Relaxed structures: Pm-3m PbTiO3(110) on Fd-3m Ag2MoO4(110)

3 cells of PbTiO3(110) on 1 of Ag2MoO4(110), with [1-11] along [1-10]; the film is strained by −4.0% and −4.0% in the plane and +3.2% along its normal. The learned potential PET-MAD placed the film on the substrate, for up to three pairs of terminations. DFT then relaxed up to 6 Å on each side of the interface, with the rest of the substrate held and the rest of the film rigid, and the same atoms of each slab alone.

The interface (24 Ag, 12 Mo, 111 O, 21 Pb and 21 Ti atoms), relaxed in r2SCAN+rVV10:
189
Lattice="6.5335 0 0 0 9.2398 0 0 0 53.76" pbc="T T F"
O 3.537 0.597 7.095
O 6.444 1.495 7.13
Ag 0.499 8.697 7.422
O 2.169 7.411 7.806
O 5.073 7.755 8.318
Mo 3.467 8.62 8.275
Ag 1.745 5.443 8.531
Mo 6.421 2.377 8.633
Ag 4.962 5.599 8.611
O 4.995 3.45 8.664
O 1.385 3.336 8.768
O 3.138 0.175 9.82
O 6.346 1.226 10.011
Ag 3.24 3.157 10.224
Ag 0.044 8.081 10.283
O 0.1 5.686 10.448
O 3.298 6.015 10.414
Ag 1.703 1.15 11.702
Ag 4.725 1.185 11.775
O 5.084 3.622 11.779
O 1.455 3.544 11.855
Mo 0.025 4.615 11.853
Mo 3.267 6.988 11.878
O 1.788 7.989 11.919
O 4.724 8.011 11.928
O 0 5.648 13.291
O 3.267 5.902 13.291
Ag 3.267 3.465 13.47
Ag 0 8.085 13.47
O 3.267 1.028 13.65
O 0 1.282 13.65
Mo 3.267 0 15.104
Mo 0 2.31 15.104
O 1.454 3.338 15.104
O 5.079 3.338 15.104
Ag 1.633 5.775 15.104
Ag 4.9 5.775 15.104
O 1.813 8.212 15.104
O 4.721 8.212 15.104
O 3.267 1.028 16.558
O 0 1.282 16.558
Ag 3.267 3.465 16.737
Ag 0 8.085 16.737
O 0 5.648 16.916
O 3.267 5.902 16.916
Ag 1.633 1.155 18.37
Ag 4.9 1.155 18.37
O 1.454 3.592 18.37
O 5.079 3.592 18.37
Mo 0 4.62 18.37
Mo 3.267 6.93 18.37
O 1.813 7.958 18.37
O 4.721 7.958 18.37
O 0 5.648 19.825
O 3.267 5.902 19.825
Ag 3.267 3.465 20.004
Ag 0 8.085 20.004
O 3.267 1.028 20.183
O 0 1.282 20.183
O 5.091 3.41 21.483
Mo 6.518 2.336 21.609
O 1.427 3.388 21.628
O 1.868 8.146 21.64
O 4.741 8.149 21.559
Mo 3.311 9.209 21.614
Ag 1.689 5.749 21.681
Ag 4.817 5.791 21.843
O 3.309 1.024 23.017
O 6.524 1.272 23.006
Ag 3.333 3.428 23.018
Ag 0.272 7.995 23.249
O 0.825 5.804 23.957
O 3.851 6.021 24.12
O 5.547 3.66 24.174
O 4.971 8.522 24.405
O 1.691 3.136 24.777
Mo 0.422 4.376 24.912
Ag 0.93 0.925 25.129
Ag 4.594 1.428 25.07
Mo 3.856 7.436 25.215
O 2.353 8.32 25.23
Ag 3.612 4.298 25.654
O 0.083 4.638 26.673
O 4.699 7.372 26.848
O 4.427 2.65 26.861
O 2.499 5.991 26.856
O 0.382 0.08 27.128
O 2.177 3.512 28.079
Ti 1.467 5.309 28.128
Ti 5.772 8.44 28.197
O 4.364 0.473 28.267
Pb 0.175 2.261 28.317
Pb 4.717 5.369 28.35
Pb 2.404 8.313 28.302
Ti 3.531 2.208 28.388
O 0.225 6.755 28.382
O 2.178 1.29 29.534
O 0.112 4.411 29.717
O 2.395 5.806 29.709
O 4.517 7.381 29.69
O 4.436 2.894 29.778
O 0.022 9.031 29.824
Pb 0.244 6.805 31.015
O 2.28 8.227 31
Ti 1.31 0.628 31.129
O 0.107 2.082 31.125
Ti 3.505 6.781 31.134
Pb 4.643 0.602 31.203
Ti 5.702 3.729 31.179
Pb 2.412 3.784 31.189
O 4.484 5.154 31.243
O 2.342 1.312 32.554
O 4.526 2.856 32.604
O 0.175 4.381 32.62
O 2.325 5.954 32.567
O 4.48 7.54 32.578
O 0.163 9.047 32.572
O 4.54 0.582 34.015
Pb 0.187 2.124 34.014
Ti 3.453 2.124 34.014
O 2.362 3.662 34.015
Ti 1.275 5.204 34.014
Pb 4.543 5.204 34.014
O 0.184 6.742 34.015
Pb 2.365 8.284 34.014
Ti 5.631 8.284 34.014
O 2.365 1.35 35.446
O 4.542 2.894 35.449
O 0.187 4.43 35.446
O 2.364 5.974 35.449
O 4.543 7.51 35.446
O 0.186 9.054 35.449
Ti 1.275 0.584 36.881
Pb 4.543 0.584 36.881
O 0.184 2.122 36.882
Pb 2.365 3.664 36.881
Ti 5.631 3.664 36.881
O 4.54 5.202 36.882
Pb 0.187 6.744 36.881
Ti 3.453 6.744 36.881
O 2.362 8.282 36.882
O 2.364 1.354 38.316
O 4.543 2.89 38.313
O 0.186 4.434 38.316
O 2.365 5.97 38.313
O 4.542 7.514 38.316
O 0.187 9.05 38.313
O 4.54 0.582 39.749
Pb 0.187 2.124 39.748
Ti 3.453 2.124 39.748
O 2.362 3.662 39.749
Ti 1.275 5.204 39.748
Pb 4.543 5.204 39.748
O 0.184 6.742 39.749
Pb 2.365 8.284 39.748
Ti 5.631 8.284 39.748
O 2.365 1.35 41.18
O 4.542 2.894 41.183
O 0.187 4.43 41.18
O 2.364 5.974 41.183
O 4.543 7.51 41.18
O 0.186 9.054 41.183
Pb 4.697 0.686 42.497
Pb 2.519 3.766 42.497
Pb 0.342 6.846 42.497
O 0.143 2.09 42.605
O 4.499 5.17 42.605
O 2.321 8.25 42.605
Ti 1.41 0.676 42.683
Ti 5.765 3.756 42.683
Ti 3.588 6.836 42.683
O 4.471 2.841 43.958
O 2.293 5.921 43.958
O 0.115 9.001 43.958
O 2.308 1.312 44.147
O 0.13 4.392 44.147
O 4.486 7.472 44.147
Ti 3.692 2.286 45.502
Ti 1.514 5.366 45.502
Ti 5.87 8.446 45.502
Pb 0.3 2.197 45.574
Pb 4.656 5.277 45.574
Pb 2.478 8.357 45.574
O 4.4 0.477 45.788
O 2.222 3.557 45.788
O 0.044 6.637 45.788
O 4.79 3.067 46.638
O 2.612 6.147 46.638
O 0.434 9.227 46.638

The strained slab of Pm-3m PbTiO3(110) alone (63 O, 21 Pb and 21 Ti atoms), relaxed in r2SCAN+rVV10:
105
Lattice="6.5335 0 0 0 9.2398 0 0 0 33.6" pbc="T T F"
Pb 4.718 5.328 6.716
O 0.359 9.072 7.383
O 4.736 3.283 7.464
O 2.753 5.995 7.462
O 2.129 3.482 8.196
O 6.491 6.423 8.178
O 4.39 0.546 8.265
Ti 5.834 8.304 8.528
Pb 0.233 2.129 8.573
Ti 3.643 2.328 8.583
Ti 1.489 5.281 8.582
Pb 2.502 8.35 8.565
O 2.26 1.285 9.838
O 0.205 4.285 9.936
O 4.439 7.469 9.879
O 0.136 8.869 10.035
O 4.422 2.811 10.113
O 2.226 5.918 10.095
Ti 5.729 3.726 11.331
Ti 3.585 6.769 11.318
Ti 1.371 0.613 11.374
O 0.095 2.007 11.364
O 2.31 8.215 11.405
Pb 4.652 0.621 11.534
O 4.487 5.131 11.484
Pb 0.307 6.775 11.528
Pb 2.465 3.73 11.562
O 2.348 1.322 12.816
O 0.187 4.351 12.848
O 4.521 7.489 12.84
O 0.175 9.008 12.847
O 4.535 2.823 12.88
O 2.334 5.936 12.868
O 4.545 0.547 14.283
Pb 0.192 2.09 14.281
Ti 3.458 2.089 14.281
O 2.367 3.627 14.283
Ti 1.28 5.169 14.281
Pb 4.548 5.17 14.281
O 0.19 6.707 14.283
Pb 2.37 8.25 14.281
Ti 5.636 8.249 14.281
O 2.37 1.316 15.714
O 4.547 2.86 15.716
O 0.193 4.396 15.714
O 2.369 5.94 15.716
O 4.548 7.476 15.714
O 0.191 9.02 15.716
Ti 1.28 0.549 17.148
Pb 4.548 0.55 17.148
O 0.19 2.087 17.15
Pb 2.37 3.63 17.148
Ti 5.636 3.629 17.148
O 4.545 5.167 17.15
Pb 0.192 6.71 17.148
Ti 3.458 6.709 17.148
O 2.367 8.247 17.15
O 2.369 1.32 18.583
O 4.548 2.856 18.581
O 0.191 4.4 18.583
O 2.37 5.936 18.581
O 4.547 7.479 18.583
O 0.193 9.016 18.581
O 4.545 0.547 20.017
Pb 0.192 2.09 20.015
Ti 3.458 2.089 20.015
O 2.367 3.627 20.017
Ti 1.28 5.169 20.015
Pb 4.548 5.17 20.015
O 0.19 6.707 20.017
Pb 2.37 8.25 20.015
Ti 5.636 8.249 20.015
O 2.37 1.316 21.448
O 0.193 4.396 21.448
O 4.548 7.476 21.448
O 4.547 2.86 21.45
O 2.369 5.94 21.45
O 0.191 9.02 21.45
Pb 4.702 0.652 22.765
Pb 2.524 3.732 22.765
Pb 0.347 6.812 22.765
O 0.148 2.055 22.873
O 4.504 5.135 22.873
O 2.326 8.215 22.873
Ti 1.415 0.641 22.95
Ti 5.771 3.721 22.95
Ti 3.593 6.801 22.95
O 4.476 2.807 24.226
O 2.298 5.887 24.226
O 0.12 8.967 24.226
O 2.313 1.278 24.414
O 0.136 4.357 24.414
O 4.491 7.437 24.414
Pb 0.305 2.162 25.842
Ti 3.697 2.252 25.77
Pb 4.661 5.242 25.842
Ti 1.519 5.331 25.77
Pb 2.483 8.322 25.842
Ti 5.875 8.411 25.77
O 4.405 0.442 26.056
O 2.227 3.522 26.056
O 0.049 6.602 26.056
O 4.795 3.032 26.905
O 2.617 6.112 26.905
O 0.439 9.192 26.905
